Relaxed structures: R-3m MoB2(01-12) on P42/nmc HfO2(101)

2 cells of MoB2(01-12) on 2 of HfO2(101), with [2-1-10] along [10-1]; the film is strained by +4.1% and −0.7% in the plane and −0.5% along its normal. The learned potential PET-MAD placed the film on the substrate, for up to three pairs of terminations. DFT then relaxed up to 6 Å on each side of the interface, with the rest of the substrate held and the rest of the film rigid, and the same atoms of each slab alone.

The interface (40 B, 28 Hf, 20 Mo and 56 O atoms), relaxed in r2SCAN+rVV10:
144
Lattice="0 6.265 0 -7.1284 0 0 0 0 46.08" pbc="T T F"
O -5.362 5.683 6.822
O -1.798 5.683 6.822
O -3.564 2.238 7.025
O 0 2.238 7.025
Hf -5.352 1.302 7.656
Hf -1.788 1.302 7.656
Hf -7.116 4.524 7.752
Hf -3.552 4.524 7.752
O -5.343 3.644 8.337
O -1.779 3.644 8.337
O -3.57 0.114 8.581
O -0.006 0.114 8.581
O -5.35 1.509 9.723
O -1.786 1.509 9.723
O -7.126 4.261 9.986
O -3.562 4.261 9.986
Hf -7.127 0.277 10.626
Hf -3.563 0.277 10.626
Hf -5.347 3.38 10.582
Hf -1.783 3.38 10.582
O -5.346 5.679 11.209
O -1.782 5.679 11.209
O -3.564 2.149 11.476
O 0 2.149 11.476
O -5.346 3.565 12.666
O -1.782 3.565 12.666
O -3.564 0.022 12.95
O 0 0.022 12.95
Hf -3.564 2.3 13.541
Hf 0 2.3 13.541
Hf -5.346 5.433 13.541
Hf -1.782 5.433 13.541
O -5.346 1.446 14.132
O -1.782 1.446 14.132
O -3.564 4.168 14.416
O 0 4.168 14.416
O -5.346 5.593 15.597
O -1.782 5.593 15.597
O -3.564 2.05 15.881
O 0 2.05 15.881
Hf -5.346 1.196 16.472
Hf -1.782 1.196 16.472
Hf -3.564 4.328 16.472
Hf 0 4.328 16.472
O -5.346 3.474 17.063
O -1.782 3.474 17.063
O -3.564 6.196 17.347
O 0 6.196 17.347
O -5.346 1.356 18.529
O -1.782 1.356 18.529
O -3.564 4.077 18.813
O 0 4.077 18.813
Hf -3.564 0.091 19.403
Hf 0 0.091 19.403
Hf -5.346 3.223 19.403
Hf -1.782 3.223 19.403
O -5.346 5.502 19.994
O -1.782 5.502 19.994
O -3.564 1.959 20.278
O 0 1.959 20.278
O -5.266 3.425 21.453
O -1.779 3.38 21.486
O -0.051 6.037 21.769
O -3.545 6.098 21.773
Hf 0 2.041 22.318
Hf -3.66 2.158 22.327
Hf -1.827 5.218 22.325
Hf -5.367 5.28 22.469
O -5.377 1.161 22.709
O -1.826 1.357 23.006
O -6.91 3.806 23.285
O -3.6 4.05 23.306
O -1.373 5.441 24.292
O -3.775 1.812 24.606
O -5.497 5.465 24.647
O -7.034 1.644 24.847
Hf -1.837 1.011 25.101
Hf -0.058 4.053 25.28
Hf -3.787 4.028 25.36
O -1.898 3.151 25.635
Hf -5.25 1.037 25.723
O -3.309 5.943 25.861
O -5.477 3.168 25.959
O -0.325 5.769 26.668
Mo -2.374 5.863 27.743
Mo -2.333 2.76 27.766
B -4.056 1.185 28.027
B -4.001 4.298 28.091
B -0.2 5.839 28.136
B -0.28 2.733 28.439
B -4.39 5.857 28.718
B -1.009 1.137 28.796
B -4.318 2.744 28.784
B -1.003 4.316 28.834
Mo -5.956 1.165 29.353
Mo -5.939 4.292 29.402
Mo -2.972 1.13 30.091
Mo -2.962 4.319 30.136
B -4.67 5.863 30.54
B -4.644 2.726 30.564
B -0.833 1.156 30.668
B -0.823 4.293 30.688
B -1.649 2.723 31.314
B -1.653 5.857 31.324
B -4.899 1.16 31.393
B -4.901 4.295 31.404
Mo -6.621 5.863 31.849
Mo -6.621 2.717 31.857
Mo -3.618 2.731 32.621
Mo -3.618 5.863 32.621
B -5.319 1.158 33.086
B -5.319 4.29 33.086
B -1.469 2.714 33.158
B -1.469 5.846 33.158
B -2.29 1.164 33.837
B -2.29 4.296 33.837
B -5.573 2.725 33.911
B -5.573 5.857 33.911
Mo -0.142 1.152 34.377
Mo -0.142 4.285 34.377
Mo -4.265 1.159 35.145
Mo -4.265 4.292 35.145
B -5.977 2.722 35.608
B -5.977 5.855 35.608
B -2.1 1.156 35.666
B -2.1 4.288 35.666
B -2.918 2.722 36.31
B -2.918 5.854 36.31
B -6.227 1.156 36.459
B -6.227 4.289 36.459
Mo -0.777 2.723 36.873
Mo -0.777 5.855 36.873
Mo -4.91 2.724 37.611
Mo -4.91 5.857 37.611
B -6.479 1.157 38.303
B -2.73 2.722 38.252
B -6.479 4.29 38.303
B -2.73 5.855 38.252
B -3.441 1.154 38.496
B -3.441 4.287 38.496
B -6.865 2.724 38.956
B -6.865 5.856 38.956
Mo -1.331 1.155 39.232
Mo -1.331 4.288 39.232

The strained slab of R-3m MoB2(01-12) alone (40 B and 20 Mo atoms), relaxed in r2SCAN+rVV10:
60
Lattice="0 6.265 0 -7.1284 0 0 0 0 25.6" pbc="T T F"
Mo -2.335 2.696 7.116
Mo -2.335 5.828 7.116
B -3.989 1.129 7.305
B -3.989 4.262 7.305
B -0.228 2.695 7.822
B -0.228 5.828 7.822
B -4.364 2.695 7.927
B -4.364 5.828 7.927
B -0.949 1.129 8.042
B -0.949 4.262 8.042
Mo -5.897 1.129 8.684
Mo -5.897 4.261 8.684
Mo -2.904 1.129 9.418
Mo -2.904 4.262 9.418
B -4.591 2.696 9.834
B -4.591 5.829 9.834
B -0.789 1.128 10
B -0.789 4.261 10
B -1.605 2.695 10.625
B -1.605 5.828 10.625
B -4.843 1.13 10.685
B -4.843 4.263 10.685
Mo -6.568 2.693 11.151
Mo -6.568 5.826 11.151
Mo -3.569 2.7 11.92
Mo -3.569 5.833 11.92
B -5.269 1.128 12.386
B -5.269 4.26 12.386
B -1.419 2.684 12.458
B -1.419 5.816 12.458
B -2.241 1.133 13.137
B -2.241 4.266 13.137
B -5.523 2.695 13.21
B -5.523 5.827 13.21
Mo -0.093 1.122 13.677
Mo -0.093 4.254 13.677
Mo -4.215 1.129 14.445
Mo -4.215 4.261 14.445
B -5.927 2.692 14.908
B -5.927 5.824 14.908
B -2.05 1.126 14.966
B -2.05 4.258 14.966
B -2.868 2.692 15.609
B -2.868 5.824 15.609
B -6.178 1.126 15.758
B -6.178 4.259 15.758
Mo -0.727 2.692 16.172
Mo -0.727 5.825 16.172
Mo -4.86 2.694 16.911
Mo -4.86 5.827 16.911
B -6.43 1.127 17.602
B -2.681 2.692 17.552
B -6.43 4.26 17.602
B -2.681 5.825 17.552
B -3.392 1.124 17.796
B -3.392 4.257 17.796
B -6.816 2.693 18.255
B -6.816 5.826 18.255
Mo -1.282 1.125 18.531
Mo -1.282 4.257 18.531
